Relaxed surfaces of LuTe4CuZn2 (R3m)

Miller indices refer to the conventional cell with roughly a = 4.3 Å, c = 41.8 Å. A slab's termination, or an adsorbate's site, needn't be the most stable one. Unless it was free, the lattice is the bulk crystal's, which may come from another functional.

A (0001) slab (1 Cu, 1 Lu, 4 Te and 2 Zn atoms), relaxed in r2SCAN+rVV10 with the first 3 atoms held:
8
Lattice="4.2786 0 0 -2.1393 3.7053 0 0 0 26.5664" pbc="T T F"
Te 2.139 1.235 11.151
Zn 0 2.47 12
Te 0 2.47 14.672
Te 0 0 7.52
Zn 2.139 1.235 8.386
Lu 2.139 1.235 16.283
Cu 0 2.47 17.732
Te 0 0 18.392

A (11-20) slab (5 Cu, 5 Lu, 20 Te and 10 Zn atoms), relaxed in r2SCAN+rVV10:
40
Lattice="7.4107 0 0 2.4702 13.8818 0 0 0 23.7971" pbc="T T F"
Te 2.324 1.505 7.427
Te 2.65 8.772 7.394
Te 7.45 12.311 7.386
Te 4.95 5.109 7.465
Lu 9.86 13.8 8.041
Zn 2.793 6.294 8.133
Zn 7.906 9.897 8.177
Cu 4.236 2.876 8.343
Cu 1.348 2.499 9.587
Zn 6.11 5.946 9.642
Te 1.189 5.072 9.735
Te 6.235 8.651 9.72
Zn 3.707 9.371 9.694
Lu 6.147 13.864 9.658
Te 6.13 1.847 9.789
Te 3.747 12.08 9.892
Te 2.416 1.728 11.899
Cu 4.837 2.663 11.899
Te 4.928 5.205 11.899
Zn 2.4 5.936 11.899
Te 2.483 8.61 11.899
Zn 7.41 9.502 11.899
Te 7.359 12.192 11.899
Lu 9.814 13.861 11.899
Te 3.747 12.08 13.906
Te 6.13 1.847 14.008
Te 1.189 5.072 14.063
Te 6.235 8.651 14.077
Zn 3.707 9.371 14.103
Lu 6.147 13.864 14.139
Cu 1.348 2.499 14.21
Zn 6.11 5.946 14.156
Cu 4.236 2.876 15.454
Zn 7.906 9.897 15.62
Zn 2.793 6.294 15.664
Lu 9.86 13.8 15.756
Te 4.95 5.109 16.332
Te 2.324 1.505 16.37
Te 2.65 8.772 16.403
Te 7.45 12.311 16.411

A (10-11) slab (3 Cu, 3 Lu, 12 Te and 6 Zn atoms), relaxed in r2SCAN+rVV10 with the first 10 atoms held:
24
Lattice="4.2786 0 0 -2.1393 13.9366 0 0 0 25.9335" pbc="T T F"
Cu 0 2.809 10.932
Te 2.139 12.489 11.311
Zn 2.139 9.827 11.548
Lu 2.139 0.326 12.393
Te 0 9.091 12.853
Zn 0 6.442 13.089
Te 0 2.225 13.464
Te 2.139 5.683 14.396
Cu 2.139 3.138 14.623
Te 0 12.817 15.002
Te 0 12.592 7.223
Zn 0 10.361 8.395
Te 2.139 8.996 8.942
Lu 2.139 13.925 8.853
Te 2.139 1.941 9.694
Zn 2.139 6.575 9.914
Te 0 5.381 10.566
Zn 0 10.029 15.41
Lu 0 0.749 15.939
Te 2.139 9.536 16.716
Zn 2.139 6.895 16.896
Te 2.139 2.358 17.192
Cu 0 3.705 17.236
Te 0 6.013 18.097

A (11-23) slab (5 Cu, 5 Lu, 20 Te and 10 Zn atoms), relaxed in r2SCAN+rVV10 with the first 14 atoms held:
40
Lattice="7.4107 0 0 -1.2351 14.0457 0 0 0 25.6887" pbc="T T F"
Te 0 11.414 11.198
Lu 2.47 13.066 11.452
Te 6.176 0.795 11.726
Cu 1.235 1.593 11.849
Te 1.235 4.118 12.238
Zn 6.176 4.98 12.371
Te 6.176 7.608 12.776
Zn 3.705 8.447 12.905
Te 3.705 11.088 13.312
Lu 6.176 12.74 13.566
Te 2.47 0.469 13.84
Cu 4.94 1.267 13.963
Te 4.94 3.793 14.352
Zn 2.47 4.654 14.485
Te 1.28 4.697 7.894
Te 6.322 8.373 8.342
Zn 6.577 5.819 8.703
Te 3.699 11.906 8.852
Zn 4.173 9.403 9.245
Te 2.412 0.792 9.33
Lu 6.106 13.321 9.602
Cu 1.547 3.105 9.848
Te 4.875 4.473 10.137
Zn 2.443 5.477 10.119
Cu 4.37 2.022 10.349
Te 2.463 8.043 10.64
Zn -0.077 8.747 10.715
Te 2.521 7.281 14.9
Zn -0.003 7.997 15.087
Te 0.102 10.68 15.229
Lu 2.481 12.423 15.833
Te 6.171 0.202 15.919
Zn 6.639 4.627 16.12
Cu 1.297 0.908 16.209
Te 1.43 3.464 16.581
Zn 4.231 8.222 16.637
Te 6.376 6.97 17.227
Lu 6.206 12.102 17.351
Te 3.778 10.487 17.762
Te 1.099 13.604 18.146

A (10-17) slab (8 Cu, 8 Lu, 32 Te and 16 Zn atoms), relaxed in r2SCAN+rVV10 with the first 26 atoms held:
64
Lattice="8.5571 0 0 -2.1393 16.354 0 0 0 28.0631" pbc="T T F"
Te 2.139 14.201 12.275
Te 6.418 14.201 12.275
Te 0 2.15 12.505
Te 4.279 2.15 12.505
Te 0 6.445 12.74
Te 4.279 6.445 12.74
Lu 2.139 8.516 12.905
Lu 6.418 8.516 12.905
Te 0 10.694 13.004
Te 4.279 10.694 13.004
Cu 2.139 12.032 13.625
Cu 6.418 12.032 13.625
Zn 2.139 16.247 13.91
Zn 6.418 16.247 13.91
Zn 0 4.177 14.153
Zn 4.279 4.177 14.153
Te 0 16.16 15.42
Te 4.279 16.16 15.42
Te 2.139 4.109 15.65
Te 6.418 4.109 15.65
Te 2.139 8.404 15.885
Te 6.418 8.404 15.885
Lu 0 10.475 16.05
Lu 4.279 10.475 16.05
Te 2.139 12.653 16.149
Te 6.418 12.653 16.149
Te -0.295 12.236 9.069
Zn 2.138 12.176 9.06
Te 4.572 12.236 9.062
Zn -0.001 0.176 9.159
Te 2.428 0.189 9.256
Te 6.128 0.184 9.257
Te 2.134 4.471 9.376
Te 6.423 4.459 9.371
Lu -0.007 6.398 9.878
Lu 4.285 6.387 9.881
Te 2.141 8.636 9.859
Te 6.415 8.6 9.871
Cu -0.016 10.076 10.443
Cu 4.295 10.082 10.446
Zn 0 14.306 10.717
Zn 4.278 14.302 10.716
Zn 2.155 2.261 10.913
Zn 6.402 2.256 10.914
Zn 2.343 1.832 17.043
Zn 6.235 1.839 17.032
Cu 0.091 14.178 17.041
Cu 4.139 14.224 17.097
Zn 2.108 5.977 17.435
Zn 6.416 5.979 17.434
Zn 4.265 8.097 17.876
Te 0.003 1.505 18.386
Te 4.297 1.682 18.718
Cu 2.195 15.512 18.659
Te 4.263 5.856 18.967
Te -0.017 6.302 19.005
Te -0.01 10.235 19.047
Lu 2.035 12.326 18.968
Lu 6.526 12.366 18.966
Zn -0.03 3.842 19.109
Te 4.291 10.356 19.137
Cu 6.37 15.466 19.178
Te 0.049 14.423 19.647
Te 4.23 14.272 19.703
